Relaxed structures from a DFT study of the reaction N-H* + ZnEt2 → N-ZnEt* + C2H6 (first ligand exchange) on β-Si3N4(0001) with 6.0 NH2 and 6.0 NH per nm²

They can include metastable forms and reference structures, such as a clean host or a free molecule. Learned potentials proposed many of the starting structures, and made any amorphous part.

A slab (C4H55N69Si45Zn), relaxed in r2SCAN+rVV10 with the first 60 atoms held:
174
Lattice="13.1581 0 0 -6.5791 11.3953 0 0 0 27.5" pbc="T T F"
H 10.907 0.976 6
H 6.859 1.361 6
H 1.971 1.461 6
H 4.328 4.775 6
H 0.28 5.159 6
H 8.55 5.26 6
H -2.251 8.573 6
H 6.859 8.958 6
H 1.971 9.058 6
H 4.546 1.866 6.36
H -0.657 2.727 6.36
H 9.269 3.005 6.359
H -2.033 5.664 6.36
H 5.922 6.525 6.36
H 2.689 6.803 6.359
H 4.546 9.463 6.36
H -0.657 10.323 6.36
H -3.89 10.602 6.359
N 8.772 0 7.197
Si 10.487 0.212 7.197
Si 7.731 1.379 7.197
Si 1.52 2.207 7.197
N -0.203 2.392 7.197
N 4.609 2.426 7.197
N 8.752 2.779 7.197
N 2.193 3.798 7.197
Si 3.908 4.011 7.197
Si 1.152 5.177 7.197
Si 8.099 6.006 7.197
N -1.97 6.225 7.197
N 6.376 6.191 7.197
N 2.173 6.577 7.197
N -4.386 7.597 7.197
Si -2.672 7.809 7.197
Si 7.731 8.975 7.197
Si 1.52 9.804 7.197
N -0.203 9.989 7.197
N 4.609 10.023 7.197
N -4.406 10.375 7.197
N 4.386 0 8.649
N 10.985 1.02 8.649
N 1.97 1.372 8.649
N 6.783 1.406 8.649
Si 5.059 1.591 8.649
Si -1.152 2.42 8.649
Si 9.251 3.586 8.649
N -2.193 3.799 8.649
N 4.406 4.818 8.649
N 0.203 5.205 8.649
N 8.549 5.171 8.649
Si -1.52 5.389 8.649
Si 5.427 6.218 8.649
Si 2.672 7.384 8.649
N 4.386 7.597 8.649
N -2.173 8.617 8.649
N 1.97 8.969 8.649
N 6.782 9.003 8.649
Si 5.059 9.188 8.649
Si -1.152 10.017 8.649
Si -3.908 11.183 8.649
Si 10.491 0.199 10.095
Si 7.736 1.385 10.101
Si 1.508 2.208 10.101
N -0.218 2.392 10.091
N 4.619 2.414 10.095
N 8.759 2.79 10.1
N 2.194 3.799 10.13
Si 3.915 3.999 10.103
Si 1.161 5.19 10.101
Si 8.086 6.01 10.102
N -1.963 6.212 10.094
N 6.36 6.192 10.095
N 2.182 6.593 10.096
N -4.386 7.599 10.128
Si -2.666 7.799 10.102
Si 7.737 8.989 10.103
Si 1.505 9.803 10.102
N -0.219 9.987 10.094
N 4.62 10.011 10.098
N -4.399 10.389 10.095
N 2.193 11.393 10.126
N 10.982 1.01 11.544
Si -1.162 2.412 11.549
N 4.385 -0.001 11.65
N 1.954 1.375 11.554
N 6.794 1.401 11.553
Si 5.076 1.585 11.556
Si 9.244 3.607 11.554
N 4.409 4.804 11.555
N 0.217 5.216 11.554
N 8.54 5.184 11.557
Si -1.501 5.387 11.554
Si 5.413 6.21 11.556
Si 2.665 7.405 11.56
N -2.167 8.598 11.556
N 1.953 8.979 11.558
N 6.797 9.017 11.56
Si 5.078 9.189 11.563
Si -1.162 10.005 11.557
Si -3.912 11.197 11.557
N -2.194 3.801 11.653
N 4.385 7.603 11.656
N -0.149 2.434 12.925
N 4.566 2.456 12.934
N 8.722 2.732 12.929
N 6.419 6.212 12.938
N -2.011 6.252 12.937
N 2.167 6.526 12.938
N -0.159 10.01 12.939
N -4.405 10.321 12.94
Si 10.463 0.225 12.996
Si 7.707 1.36 13.028
Si 1.544 2.21 13.016
Si 3.9 4.029 13.021
Si 1.146 5.16 13.018
Si 8.112 6.015 13.017
Si -2.676 7.826 13.022
Si 7.725 8.958 13.026
Si 1.533 9.802 13.029
N 4.574 10.063 12.952
N 8.768 0.005 13.179
N 2.196 3.799 13.181
N -4.378 7.596 13.177
H 4.159 1.824 13.623
H -0.468 3.125 13.603
H -2.376 5.612 13.638
H 2.916 6.493 13.628
H 6.083 6.89 13.623
H 4.144 9.429 13.627
H -3.652 10.283 13.626
H -0.507 10.67 13.634
H 9.122 3.1 13.781
H 12.06 1.012 14.447
N 6.715 1.289 14.432
N 2.091 1.378 14.426
H 10.807 2.017 14.443
N 4.329 4.932 14.428
N 0.142 5.082 14.427
N -2.241 8.713 14.437
N 6.729 8.866 14.428
N 2.097 8.98 14.425
N 11.042 1.029 14.452
N 8.629 5.18 14.452
H 1.797 0.422 14.565
H 6.04 2.025 14.576
H 5.3 5.161 14.576
H -0.491 5.853 14.586
H 1.799 8.036 14.609
H -1.264 8.913 14.593
H 6.042 9.585 14.594
H 8.059 4.411 14.778
H 8.814 5.799 15.23
H 7.205 1.062 15.287
H 2.049 1.909 15.284
H 3.882 4.634 15.283
H 0.639 4.842 15.274
H -2.695 8.405 15.286
H 7.201 8.613 15.284
H 2.236 9.518 15.269
H 8.664 2.571 15.932
H 4.328 9.457 16.03
H 11.057 3.423 16.167
Zn 10.113 0.498 16.386
H 6.354 10.881 16.693
C 9.294 2.255 16.773
C 4.292 10.146 16.881
C 10.372 3.322 17.016
H 9.954 4.322 17.188
C 5.716 10.363 17.418
H 8.624 2.213 17.638
H 3.694 9.639 17.646
H 6.223 9.423 17.669
H 10.988 3.08 17.886
H 5.716 10.972 18.326

A slab (C4H55N69Si45Zn), relaxed in r2SCAN+rVV10 with the first 60 atoms held:
174
Lattice="13.1581 0 0 -6.5791 11.3953 0 0 0 27.5" pbc="T T F"
H 10.907 0.976 6
H 6.859 1.361 6
H 1.971 1.461 6
H 4.328 4.775 6
H 0.28 5.159 6
H 8.55 5.26 6
H -2.251 8.573 6
H 6.859 8.958 6
H 1.971 9.058 6
H 4.546 1.866 6.36
H -0.657 2.727 6.36
H 9.269 3.005 6.359
H -2.033 5.664 6.36
H 5.922 6.525 6.36
H 2.689 6.803 6.359
H 4.546 9.463 6.36
H -0.657 10.323 6.36
H -3.89 10.602 6.359
N 8.772 0 7.197
Si 10.487 0.212 7.197
Si 7.731 1.379 7.197
Si 1.52 2.207 7.197
N -0.203 2.392 7.197
N 4.609 2.426 7.197
N 8.752 2.779 7.197
N 2.193 3.798 7.197
Si 3.908 4.011 7.197
Si 1.152 5.177 7.197
Si 8.099 6.006 7.197
N -1.97 6.225 7.197
N 6.376 6.191 7.197
N 2.173 6.577 7.197
N -4.386 7.597 7.197
Si -2.672 7.809 7.197
Si 7.731 8.975 7.197
Si 1.52 9.804 7.197
N -0.203 9.989 7.197
N 4.609 10.023 7.197
N -4.406 10.375 7.197
N 4.386 0 8.649
N 10.985 1.02 8.649
N 1.97 1.372 8.649
N 6.783 1.406 8.649
Si 5.059 1.591 8.649
Si -1.152 2.42 8.649
Si 9.251 3.586 8.649
N -2.193 3.799 8.649
N 4.406 4.818 8.649
N 0.203 5.205 8.649
N 8.549 5.171 8.649
Si -1.52 5.389 8.649
Si 5.427 6.218 8.649
Si 2.672 7.384 8.649
N 4.386 7.597 8.649
N -2.173 8.617 8.649
N 1.97 8.969 8.649
N 6.782 9.003 8.649
Si 5.059 9.188 8.649
Si -1.152 10.017 8.649
Si -3.908 11.183 8.649
N 8.77 0.001 10.126
Si 10.49 0.205 10.101
Si 7.738 1.392 10.102
Si 1.506 2.207 10.102
N -0.219 2.39 10.095
N 4.618 2.411 10.096
N 8.759 2.793 10.094
N 2.193 3.798 10.13
Si 3.914 3.997 10.101
Si 1.159 5.187 10.102
Si 8.087 6.006 10.102
N -1.961 6.212 10.094
N 6.361 6.191 10.094
N 2.181 6.59 10.093
N -4.384 7.596 10.129
Si -2.663 7.797 10.103
Si 7.74 8.985 10.102
Si 1.506 9.807 10.096
N -0.219 9.986 10.098
N 4.615 10.011 10.099
N -4.397 10.389 10.096
N 1.963 8.977 11.547
N 10.973 1.012 11.552
N 1.955 1.377 11.555
N 6.799 1.417 11.557
Si 5.08 1.587 11.559
Si -1.165 2.408 11.555
Si 9.247 3.601 11.556
N -2.193 3.8 11.648
N 4.409 4.802 11.553
N 0.215 5.219 11.555
N 8.53 5.174 11.555
Si -1.505 5.386 11.557
Si 5.416 6.204 11.554
Si 2.67 7.398 11.551
N -2.169 8.598 11.559
N 6.798 9.004 11.557
Si 5.08 9.183 11.554
Si -1.161 10 11.563
Si -3.909 11.2 11.557
N 4.389 7.596 11.653
N -2.188 11.393 11.656
N -0.157 2.414 12.935
N 4.564 2.457 12.935
N 8.751 2.728 12.937
N 6.421 6.211 12.937
N -2.017 6.251 12.939
N 2.18 6.514 12.929
N 4.581 10.071 12.928
N -4.411 10.328 12.939
Si 10.481 0.242 13.027
Si 7.721 1.369 13.028
Si 1.539 2.206 13.021
Si 3.895 4.025 13.016
Si 1.141 5.157 13.018
Si 8.116 6 13.021
Si -2.685 7.823 13.025
Si 7.731 8.96 13.018
Si 1.541 9.818 13
N -0.153 10 12.951
N 8.776 0.001 13.18
N 2.191 3.797 13.181
N 8.767 7.59 13.179
H 4.163 1.824 13.625
H 9.497 2.696 13.631
H -0.501 3.081 13.624
H -2.429 5.616 13.622
H 2.936 6.447 13.61
H 6.05 6.847 13.639
H -3.659 10.286 13.627
H -0.488 10.686 13.628
H 4.698 9.539 13.779
N 10.913 1.134 14.433
N 6.723 1.302 14.419
N 2.108 1.386 14.429
N 4.332 4.93 14.427
N 0.146 5.097 14.426
N 8.674 5.175 14.429
N -2.264 8.73 14.427
H 1.414 8.055 14.474
H 2.907 8.656 14.509
N 1.93 8.932 14.473
N 6.749 8.933 14.454
H 1.804 0.439 14.597
H 11.887 1.352 14.58
H 6.051 2.033 14.592
H 8.365 4.227 14.587
H 5.317 5.089 14.583
H -0.537 5.827 14.566
H -1.298 8.966 14.592
H 6.372 9.817 14.771
H 7.204 8.479 15.236
H 10.473 0.808 15.283
H 7.104 0.913 15.269
H 2.095 1.936 15.276
H 3.882 4.607 15.273
H 0.623 4.861 15.284
H 8.674 5.715 15.282
H -2.719 8.452 15.285
H 4.373 10.116 15.919
H -0.688 10.55 15.988
Zn 1.839 10.098 16.354
H -0.414 8.116 16.745
C 3.754 10.067 16.825
C -0.058 10.281 16.842
H 3.923 9.052 17.217
C -0.547 8.953 17.44
H 10.734 0.72 17.493
H -0.206 11.08 17.578
H -1.611 8.975 17.708
C 4.26 11.086 17.85
H 5.316 10.946 18.111
H 0 8.692 18.349
H 3.69 11.027 18.78

A slab (C4H55N69Si45Zn), relaxed in r2SCAN+rVV10 with the first 60 atoms held:
174
Lattice="13.1581 0 0 -6.5791 11.3953 0 0 0 27.5" pbc="T T F"
H 10.907 0.976 6
H 6.859 1.361 6
H 1.971 1.461 6
H 4.328 4.775 6
H 0.28 5.159 6
H 8.55 5.26 6
H -2.251 8.573 6
H 6.859 8.958 6
H 1.971 9.058 6
H 4.546 1.866 6.36
H -0.657 2.727 6.36
H 9.269 3.005 6.359
H -2.033 5.664 6.36
H 5.922 6.525 6.36
H 2.689 6.803 6.359
H 4.546 9.463 6.36
H -0.657 10.323 6.36
H -3.89 10.602 6.359
N 8.772 0 7.197
Si 10.487 0.212 7.197
Si 7.731 1.379 7.197
Si 1.52 2.207 7.197
N -0.203 2.392 7.197
N 4.609 2.426 7.197
N 8.752 2.779 7.197
N 2.193 3.798 7.197
Si 3.908 4.011 7.197
Si 1.152 5.177 7.197
Si 8.099 6.006 7.197
N -1.97 6.225 7.197
N 6.376 6.191 7.197
N 2.173 6.577 7.197
N -4.386 7.597 7.197
Si -2.672 7.809 7.197
Si 7.731 8.975 7.197
Si 1.52 9.804 7.197
N -0.203 9.989 7.197
N 4.609 10.023 7.197
N -4.406 10.375 7.197
N 4.386 0 8.649
N 10.985 1.02 8.649
N 1.97 1.372 8.649
N 6.783 1.406 8.649
Si 5.059 1.591 8.649
Si -1.152 2.42 8.649
Si 9.251 3.586 8.649
N -2.193 3.799 8.649
N 4.406 4.818 8.649
N 0.203 5.205 8.649
N 8.549 5.171 8.649
Si -1.52 5.389 8.649
Si 5.427 6.218 8.649
Si 2.672 7.384 8.649
N 4.386 7.597 8.649
N -2.173 8.617 8.649
N 1.97 8.969 8.649
N 6.782 9.003 8.649
Si 5.059 9.188 8.649
Si -1.152 10.017 8.649
Si -3.908 11.183 8.649
Si 10.492 0.201 10.104
Si 7.739 1.391 10.102
Si 1.503 2.21 10.101
N -0.221 2.391 10.096
N 4.616 2.414 10.091
N 8.764 2.79 10.095
N 2.191 3.801 10.128
Si 3.912 3.998 10.1
Si 1.158 5.191 10.103
Si 8.087 6.007 10.102
N -1.96 6.211 10.096
N 6.362 6.189 10.093
N 2.181 6.592 10.095
N -4.385 7.597 10.13
Si -2.664 7.797 10.102
Si 7.739 8.987 10.101
Si 1.505 9.803 10.104
N -0.219 9.987 10.095
N 4.613 10.007 10.097
N -4.401 10.39 10.092
N 2.192 11.392 10.133
Si 5.075 1.588 11.55
Si -1.174 10.012 11.55
N 4.38 0.005 11.634
N 10.989 0.996 11.562
N 1.949 1.381 11.554
N 6.795 1.426 11.553
Si -1.165 2.404 11.56
Si 9.249 3.603 11.557
N -2.19 3.799 11.649
N 4.412 4.796 11.553
N 0.22 5.233 11.563
N 8.532 5.174 11.555
Si -1.503 5.388 11.56
Si 5.419 6.199 11.554
Si 2.674 7.396 11.555
N 4.391 7.592 11.645
N -2.166 8.599 11.557
N 1.943 8.966 11.571
N 6.797 9.016 11.556
Si 5.079 9.178 11.553
Si -3.917 11.205 11.55
N -0.156 2.424 12.938
N 4.558 2.445 12.931
N 8.756 2.728 12.939
N 6.423 6.215 12.935
N -2.019 6.254 12.94
N 4.543 10.039 12.93
N -0.178 10.057 12.937
N -4.406 10.328 12.929
Si 10.472 0.224 13.03
Si 7.718 1.375 13.023
Si 1.537 2.21 13.021
Si 3.902 4.015 13.017
Si 1.15 5.163 13.025
Si 8.117 6.005 13.02
N 2.213 6.515 12.952
Si -2.687 7.827 13.02
Si 7.728 8.966 13.02
Si 1.512 9.83 13.01
N 8.765 0.006 13.175
N 2.196 3.8 13.181
N 8.768 7.596 13.177
H 4.145 1.812 13.616
H 9.505 2.691 13.629
H -0.501 3.094 13.625
H -2.437 5.622 13.623
H 3.018 6.374 13.569
H 6.074 6.883 13.621
H -3.658 10.291 13.62
H -0.5 10.782 13.581
H 4.353 9.413 13.706
H 1.929 7.933 14.261
N 10.935 1.1 14.435
N 6.707 1.297 14.415
N 2.1 1.378 14.425
N 4.339 4.922 14.412
N 0.15 5.107 14.429
N 8.677 5.179 14.429
N -2.263 8.742 14.42
N 6.747 8.914 14.43
N 1.848 8.928 14.497
H -1.302 9.024 14.535
H 1.785 0.43 14.57
H 11.913 1.32 14.558
H 6.035 2.037 14.554
H 8.361 4.232 14.579
H 5.309 5.144 14.577
H -0.528 5.845 14.555
H 6.15 9.69 14.668
H 0.993 8.997 15.047
H 10.494 0.819 15.3
H 7.172 1.046 15.277
H 2.062 1.914 15.28
H 3.85 4.704 15.267
H 0.635 4.896 15.29
H 8.637 5.719 15.282
H -2.684 8.446 15.288
H 7.165 8.514 15.256
H 4.619 7.533 15.433
H 8.803 0.509 16.217
Zn 3.16 9.5 16.219
C 4.28 7.899 16.407
H 2.564 6.544 16.503
H 0.186 10.419 16.536
C 2.242 11.086 16.946
H 5.184 8.094 16.995
C 3.446 6.81 17.097
H 4.011 5.883 17.261
C 0.802 10.765 17.375
H 9.369 0.084 17.809
H 6.857 0.236 17.797
H 3.082 7.128 18.078
H 0.774 9.979 18.134

A slab (C4H55N69Si45Zn), relaxed in r2SCAN+rVV10 with the first 60 atoms held:
174
Lattice="13.1581 0 0 -6.5791 11.3953 0 0 0 27.5" pbc="T T F"
H 10.907 0.976 6
H 6.859 1.361 6
H 1.971 1.461 6
H 4.328 4.775 6
H 0.28 5.159 6
H 8.55 5.26 6
H -2.251 8.573 6
H 6.859 8.958 6
H 1.971 9.058 6
H 4.546 1.866 6.36
H -0.657 2.727 6.36
H 9.268 3.005 6.359
H -2.033 5.664 6.36
H 5.922 6.525 6.36
H 2.69 6.803 6.359
H 4.546 9.463 6.36
H -0.657 10.323 6.36
H -3.89 10.602 6.359
N 8.772 0 7.197
Si 10.487 0.212 7.197
Si 7.731 1.378 7.197
Si 1.52 2.207 7.197
N -0.203 2.392 7.197
N 4.609 2.426 7.197
N 8.752 2.779 7.197
N 2.193 3.798 7.197
Si 3.908 4.011 7.197
Si 1.152 5.177 7.197
Si 8.099 6.006 7.197
N -1.97 6.225 7.197
N 6.376 6.19 7.197
N 2.173 6.577 7.197
N -4.386 7.597 7.197
Si -2.672 7.809 7.197
Si 7.731 8.975 7.197
Si 1.52 9.804 7.197
N -0.203 9.989 7.197
N 4.609 10.023 7.197
N -4.406 10.375 7.197
N 4.386 0 8.649
N 10.985 1.02 8.649
N 1.97 1.372 8.649
N 6.782 1.406 8.649
Si 5.059 1.591 8.649
Si -1.152 2.42 8.649
Si 9.251 3.586 8.649
N -2.193 3.798 8.649
N 4.406 4.818 8.649
N 0.203 5.205 8.649
N 8.549 5.171 8.649
Si -1.52 5.39 8.649
Si 5.427 6.218 8.649
Si 2.672 7.384 8.649
N 4.386 7.597 8.649
N -2.173 8.617 8.649
N 1.97 8.969 8.649
N 6.782 9.003 8.649
Si 5.059 9.188 8.649
Si -1.152 10.017 8.649
Si -3.908 11.183 8.649
Si 10.491 0.199 10.095
Si 7.736 1.385 10.102
Si 1.508 2.208 10.102
N -0.218 2.392 10.092
N 4.619 2.414 10.095
N 8.759 2.79 10.1
N 2.194 3.799 10.13
Si 3.915 3.999 10.103
Si 1.161 5.19 10.102
Si 8.086 6.01 10.102
N -1.963 6.212 10.095
N 6.36 6.191 10.096
N 2.182 6.592 10.096
N -4.387 7.599 10.128
Si -2.666 7.799 10.102
Si 7.737 8.989 10.103
Si 1.505 9.803 10.103
N -0.219 9.987 10.094
N 4.619 10.011 10.098
N -4.399 10.389 10.095
N 2.193 11.393 10.126
N 10.982 1.01 11.545
N 4.385 -0.001 11.649
N 1.953 1.375 11.554
N 6.794 1.401 11.553
Si 5.076 1.585 11.556
Si -1.162 2.412 11.55
Si 9.244 3.607 11.555
N 4.409 4.804 11.556
N 0.216 5.217 11.554
N 8.54 5.185 11.558
Si -1.501 5.388 11.555
Si 5.413 6.209 11.557
Si 2.665 7.404 11.56
N -2.167 8.599 11.556
N 1.953 8.978 11.557
N 6.796 9.017 11.56
Si 5.078 9.188 11.563
Si -1.162 10.005 11.557
Si -3.912 11.197 11.557
N -2.194 3.802 11.654
N 4.386 7.602 11.656
N -0.15 2.432 12.927
N 4.565 2.456 12.935
N 8.722 2.732 12.93
N 6.42 6.212 12.939
N -2.01 6.254 12.938
N 2.167 6.525 12.938
N -0.159 10.011 12.938
N -4.407 10.322 12.94
Si 10.463 0.225 12.998
Si 7.707 1.359 13.028
Si 1.544 2.209 13.017
Si 3.899 4.029 13.022
Si 1.145 5.16 13.018
Si 8.112 6.015 13.019
Si -2.676 7.828 13.022
Si 7.724 8.958 13.025
Si 1.533 9.802 13.028
N 4.573 10.062 12.952
N 8.768 0.005 13.178
N 2.195 3.799 13.181
N -4.378 7.597 13.178
H 4.156 1.824 13.622
H -0.47 3.122 13.606
H -2.372 5.615 13.641
H 2.916 6.493 13.629
H 6.083 6.89 13.624
H 4.143 9.429 13.627
H -3.651 10.282 13.623
H -0.504 10.674 13.631
H 9.119 3.102 13.783
N 6.714 1.286 14.431
N 2.092 1.377 14.426
N 4.329 4.931 14.429
N 0.141 5.08 14.427
N -2.241 8.723 14.43
N 6.728 8.866 14.427
N 2.097 8.978 14.423
N 11.039 1.024 14.457
H 12.057 1.013 14.453
H 10.797 2.01 14.459
N 8.631 5.181 14.454
H 1.8 0.421 14.564
H 6.037 2.02 14.574
H 5.3 5.158 14.579
H -0.491 5.851 14.59
H 1.796 8.033 14.604
H -1.265 8.926 14.589
H 6.039 9.585 14.591
H 8.059 4.415 14.784
H 8.821 5.8 15.23
H 7.204 1.061 15.286
H 2.049 1.908 15.285
H 3.879 4.635 15.283
H 0.637 4.836 15.274
H -2.708 8.449 15.282
H 7.197 8.614 15.285
H 2.229 9.513 15.269
H 8.653 2.545 15.942
H 4.326 9.432 16.028
H 11.032 3.409 16.201
Zn 10.108 0.47 16.388
H 6.354 10.851 16.69
C 9.275 2.217 16.784
C 4.291 10.12 16.879
C 10.352 3.28 17.051
H 9.929 4.271 17.257
C 5.714 10.337 17.417
H 8.599 2.163 17.643
H 3.693 9.613 17.644
H 6.219 9.396 17.672
H 10.972 3.017 17.913
H 5.716 10.95 18.322

A slab (C2H49N69Si45Zn), relaxed in r2SCAN+rVV10 with the first 60 atoms held:
166
Lattice="13.1581 0 0 -6.5791 11.3953 0 0 0 27.5" pbc="T T F"
H 10.907 0.976 6
H 6.859 1.361 6
H 1.971 1.461 6
H 4.328 4.775 6
H 0.28 5.159 6
H 8.55 5.26 6
H -2.251 8.573 6
H 6.859 8.958 6
H 1.971 9.058 6
H 4.546 1.866 6.36
H -0.657 2.727 6.36
H 9.269 3.005 6.359
H -2.033 5.664 6.36
H 5.922 6.525 6.36
H 2.689 6.803 6.359
H 4.546 9.463 6.36
H -0.657 10.323 6.36
H -3.89 10.602 6.359
N 8.772 0 7.197
Si 10.487 0.212 7.197
Si 7.731 1.379 7.197
Si 1.52 2.207 7.197
N -0.203 2.392 7.197
N 4.609 2.426 7.197
N 8.752 2.779 7.197
N 2.193 3.798 7.197
Si 3.908 4.011 7.197
Si 1.152 5.177 7.197
Si 8.099 6.006 7.197
N -1.97 6.225 7.197
N 6.376 6.191 7.197
N 2.173 6.577 7.197
N -4.386 7.597 7.197
Si -2.672 7.809 7.197
Si 7.731 8.975 7.197
Si 1.52 9.804 7.197
N -0.203 9.989 7.197
N 4.609 10.023 7.197
N -4.406 10.375 7.197
N 4.386 0 8.649
N 10.985 1.02 8.649
N 1.97 1.372 8.649
N 6.783 1.406 8.649
Si 5.059 1.591 8.649
Si -1.152 2.42 8.649
Si 9.251 3.586 8.649
N -2.193 3.799 8.649
N 4.406 4.818 8.649
N 0.203 5.205 8.649
N 8.549 5.171 8.649
Si -1.52 5.389 8.649
Si 5.427 6.218 8.649
Si 2.672 7.384 8.649
N 4.386 7.597 8.649
N -2.173 8.617 8.649
N 1.97 8.969 8.649
N 6.782 9.003 8.649
Si 5.059 9.188 8.649
Si -1.152 10.017 8.649
Si -3.908 11.183 8.649
N 8.77 0 10.13
Si 10.492 0.196 10.1
Si 7.739 1.388 10.094
Si 1.506 2.207 10.1
N -0.217 2.386 10.092
N 4.614 2.411 10.094
N 8.76 2.79 10.089
N 2.194 3.797 10.13
Si 3.913 3.999 10.101
Si 1.163 5.19 10.099
Si 8.085 6.008 10.1
N -1.961 6.212 10.091
N 6.36 6.191 10.095
N 2.182 6.592 10.096
N -4.384 7.597 10.132
Si -2.66 7.802 10.107
Si 7.739 8.985 10.101
Si 1.498 9.802 10.108
N -0.226 9.993 10.106
N 4.617 10.008 10.094
N -4.397 10.388 10.096
N 6.793 1.432 11.55
Si -1.164 2.398 11.549
Si 9.255 3.604 11.542
Si -1.498 5.372 11.539
N 10.993 0.992 11.556
N 1.949 1.375 11.556
Si 5.07 1.586 11.553
N -2.188 3.789 11.625
N 4.414 4.797 11.556
N 0.22 5.214 11.552
N 8.527 5.169 11.553
Si 5.413 6.207 11.555
Si 2.66 7.409 11.56
N 4.383 7.594 11.648
N -2.168 8.594 11.57
N 1.95 8.981 11.563
N 6.794 9.015 11.555
Si 5.073 9.18 11.556
Si -1.14 9.998 11.606
Si -3.913 11.196 11.558
N 4.383 0 11.669
N -0.165 2.422 12.933
N 4.558 2.446 12.946
N 8.785 2.721 12.924
N -2.024 6.215 12.919
N 6.417 6.212 12.938
N 2.171 6.523 12.938
N 4.564 10.037 12.944
N -4.407 10.312 12.938
Si 10.479 0.212 13.018
Si 7.759 1.362 12.977
Si 1.527 2.212 13.014
Si 3.895 4.028 13.02
Si 1.144 5.161 13.017
Si 8.111 5.997 13.017
Si -2.685 7.782 13.01
Si 7.72 8.949 13.018
Si 1.478 9.808 13.031
N -0.189 10.048 12.999
N 2.193 3.797 13.181
N 8.766 7.587 13.175
N 2.193 11.389 13.183
H 4.073 1.824 13.597
H 9.553 2.657 13.592
H -0.504 3.102 13.613
H -2.432 5.583 13.606
H 2.923 6.487 13.625
H 6.083 6.895 13.619
H 4.11 9.404 13.604
H -3.679 10.311 13.648
N 10.917 1.122 14.425
N 2.083 1.375 14.413
N 6.765 1.415 14.417
H 6.108 2.191 14.431
N 4.338 4.923 14.429
N 0.14 5.083 14.423
N 8.675 5.164 14.422
N 6.724 8.879 14.427
N 2.093 8.979 14.428
H 11.898 1.331 14.547
H 8.385 4.205 14.543
N -2.204 8.564 14.47
H 6.038 9.61 14.55
Zn -1.02 10.974 14.48
H 1.761 0.431 14.561
H 5.314 5.145 14.558
H -0.541 5.815 14.557
H 1.789 8.028 14.578
H -1.219 8.52 14.692
H 10.509 0.775 15.282
H 7.323 1.427 15.263
H 2.089 1.905 15.273
H 3.912 4.601 15.287
H 0.63 4.867 15.28
H 8.605 5.687 15.283
H -2.762 8.343 15.282
H 7.212 8.674 15.287
H 2.065 9.514 15.285
H -3.076 10.95 15.942
H 4.344 1.977 16.129
C -2.03 11.2 16.149
C 4.636 1.176 16.816
H -1.687 10.426 16.85
H 5.654 1.405 17.145
H 3.995 1.262 17.702
